Relaxed structures from a DFT study of the aqueous cleavage of the Ga-O bond of GaF2(H2O)-OGa(OH)2(H2O) (a cluster model of Ga2O3) by acid hydrolysis with H3O⁺; 3 further explicit waters, hydrolysis

They can include metastable forms and fragments. Learned potentials proposed many of the starting structures.

The reactants' complex (2 F, 2 Ga, 15 H and 9 O atoms, charge +1, singlet), relaxed in B3LYP-D4 in a continuum of water:
28
pbc="F F F"
O 1.411 1.29 -1.362
Ga -0.193 1.804 -0.59
O -0.774 3.518 -0.487
O -1.567 0.839 -1.567
O -0.143 0.822 1.017
Ga 0.474 -1.035 1.373
O 1.076 -0.233 3.202
F -1.26 -1.425 2.004
F 1.282 -2.592 1.973
O -0.042 -1.923 -0.383
O -2.983 -0.549 0.097
O 2.2 -0.45 0.458
O 0.305 -0.753 -2.737
H 1.97 2.025 -1.655
H -0.138 4.092 -0.033
H -2.15 0.291 -0.929
H -1.141 0.2 -2.19
H 1.42 0.676 3.166
H 1.759 -0.767 3.643
H 2.717 -1.187 0.094
H 0.135 -1.51 -1.277
H -0.957 -2.246 -0.405
H -2.42 -0.841 0.854
H -3.715 -0.049 0.491
H -0.873 1.04 1.617
H 2.057 0.209 -0.291
H 0.961 -0.046 -2.533
H 0.586 -1.199 -3.55

The products' complex (2 F, 2 Ga, 15 H and 9 O atoms, charge +1, singlet), relaxed in B3LYP-D4 in a continuum of water:
28
pbc="F F F"
O -1.291 2.089 2.837
Ga -0.255 1.351 1.532
O 1.46 1.974 1.214
O -1.142 1.555 -0.184
O -0.144 -0.506 1.723
Ga 1.647 -0.608 -1.445
O 0.378 -2.13 -1.779
F 2.87 -1.152 -2.657
F 0.369 0.576 -2.07
O 2.725 0.94 -0.76
O -1.562 -1.996 -0.026
O 1.798 -1.349 0.35
O -3.291 0.116 -0.36
H -1.219 3.055 2.857
H 1.532 2.94 1.264
H -0.577 1.245 -0.943
H -2.024 1.053 -0.268
H -0.404 -2.138 -1.134
H -0.005 -2.129 -2.673
H 2.628 -1.11 0.795
H -1.107 -1.505 0.71
H 2.906 1.621 -1.43
H -1.847 -2.844 0.35
H 2.244 1.409 0.021
H -0.155 -0.804 2.646
H 1.026 -1.046 0.979
H -2.835 -0.758 -0.322
H -3.721 0.15 -1.229
